Relaxed crystal structures

KBC5 (P-6m2), relaxed in HSE06:
{"group": "P-6m2", "cell": {"a": 7.629, "c": 5.304}, "sites": [["K", "1b", 0, 0, 0.5], ["K", "1d", "1/3", "2/3", 0.5], ["K", "1f", "2/3", "1/3", 0.5], ["B", "3j", 0.1132, 0.8868, 0], ["C", "3j", 0.2261, 0.7739, 0], ["C", "3j", 0.443, 0.557, 0], ["C", "3j", 0.5556, 0.4444, 0], ["C", "3j", 0.7768, 0.2232, 0], ["C", "3j", 0.8842, 0.1158, 0]]}

CsBC5 (P-6m2), relaxed in HSE06:
{"group": "P-6m2", "cell": {"a": 7.634, "c": 5.956}, "sites": [["Cs", "1b", 0, 0, 0.5], ["Cs", "1d", "1/3", "2/3", 0.5], ["Cs", "1f", "2/3", "1/3", 0.5], ["B", "3j", 0.1132, 0.8868, 0], ["C", "3j", 0.2262, 0.7738, 0], ["C", "3j", 0.443, 0.557, 0], ["C", "3j", 0.5556, 0.4444, 0], ["C", "3j", 0.7767, 0.2233, 0], ["C", "3j", 0.8841, 0.1159, 0]]}

K2BC3F (Pmm2), relaxed in HSE06:
{"group": "Pmm2", "cell": {"a": 5.154, "b": 8.381, "c": 4.512}, "sites": [["B", "1a", 0, 0, -0.0022], ["B", "1c", 0.5, 0, 0], ["C", "2e", 0.2504, 0, 0.1727], ["C", "2e", 0.2508, 0, 0.4922], ["C", "1a", 0, 0, 0.6536], ["C", "1c", 0.5, 0, 0.6539], ["K", "2g", 0, 0.3082, 0.3401], ["K", "2h", 0.5, 0.3181, 0.8386], ["F", "1b", 0, 0.5, 0.8401], ["F", "1d", 0.5, 0.5, 0.3395]]}

K4BC7SCl (P3m1), relaxed in HSE06:
{"group": "P3m1", "cell": {"a": 5.038, "c": 13.421}, "sites": [["B", "1b", "1/3", "2/3", 0], ["C", "1c", "2/3", "1/3", 0.0007], ["C", "3d", 0.1625, 0.8375, -0.0001], ["C", "3d", 0.8347, 0.1653, -0.0001], ["K", "1a", 0, 0, 0.1919], ["Cl", "1b", "1/3", "2/3", 0.337], ["K", "1c", "2/3", "1/3", 0.4333], ["K", "1b", "1/3", "2/3", 0.6176], ["S", "1c", "2/3", "1/3", 0.6566], ["K", "1a", 0, 0, 0.7899]]}

Li5B3C11F2 (P3), relaxed in HSE06:
{"group": "P3", "cell": {"a": 6.746, "c": 6.506}, "sites": [["B", "3d", 0.1948, 0.2471, 0], ["C", "3d", 0.8055, 0.753, 0.0048], ["C", "3d", 0.4758, 0.0956, -0.0095], ["C", "3d", 0.5123, 0.9029, -0.0164], ["C", "1b", "1/3", "2/3", -0.0191], ["C", "1c", "2/3", "1/3", -0.0165], ["Li", "1a", 0, 0, 0.2619], ["Li", "1c", "2/3", "1/3", 0.2897], ["F", "1a", 0, 0, 0.5442], ["F", "1c", "2/3", "1/3", 0.5534], ["Li", "3d", 0.3245, 0.176, 0.687]]}

BeB2C4 (Cm), relaxed in HSE06:
{"group": "Cm", "cell": {"a": 4.516, "b": 7.866, "c": 3.434, "beta": 112.04}, "sites": [["Be", "2a", 0.4653, 0, 0.4], ["B", "4b", 0.5243, 0.1699, -0.0071], ["C", "2a", 0.0271, 0, -0.0056], ["C", "2a", 0.6948, 0, 0.9793], ["C", "4b", 0.1905, 0.1572, 0.0137]]}

NaBC5 (P-6m2), relaxed in HSE06:
{"group": "P-6m2", "cell": {"a": 7.621, "c": 4.59}, "sites": [["Na", "1b", 0, 0, 0.5], ["Na", "1d", "1/3", "2/3", 0.5], ["Na", "1f", "2/3", "1/3", 0.5], ["B", "3j", 0.1132, 0.8868, 0], ["C", "3j", 0.2262, 0.7738, 0], ["C", "3j", 0.443, 0.557, 0], ["C", "3j", 0.5557, 0.4443, 0], ["C", "3j", 0.7769, 0.2231, 0], ["C", "3j", 0.8844, 0.1156, 0]]}

KBC5 (Pmm2), relaxed in HSE06:
{"group": "Pmm2", "cell": {"a": 7.622, "b": 5.304, "c": 4.408}, "sites": [["K", "1b", 0, 0.5, 0.833], ["K", "1d", 0.5, 0.5, 0.3604], ["B", "2e", 0.1694, 0, 0.0298], ["C", "1a", 0, 0, 0.2029], ["C", "2e", 0.3401, 0, 0.2022], ["C", "1c", 0.5, 0, 0.0359], ["C", "1a", 0, 0, 0.5223], ["C", "2e", 0.3356, 0, 0.5302], ["C", "2e", 0.1678, 0, 0.6845], ["C", "1c", 0.5, 0, 0.7029]]}

KBC5 (Amm2), relaxed in HSE06:
{"group": "Amm2", "cell": {"a": 5.306, "b": 7.626, "c": 4.405}, "sites": [["K", "2a", 0, 0, 0], ["B", "2b", 0.5, 0, 0.3671], ["C", "2b", 0.5, 0, 0.7128], ["C", "4e", 0.5, 0.1667, 0.8668], ["C", "4e", 0.5, 0.1728, 0.1933]]}
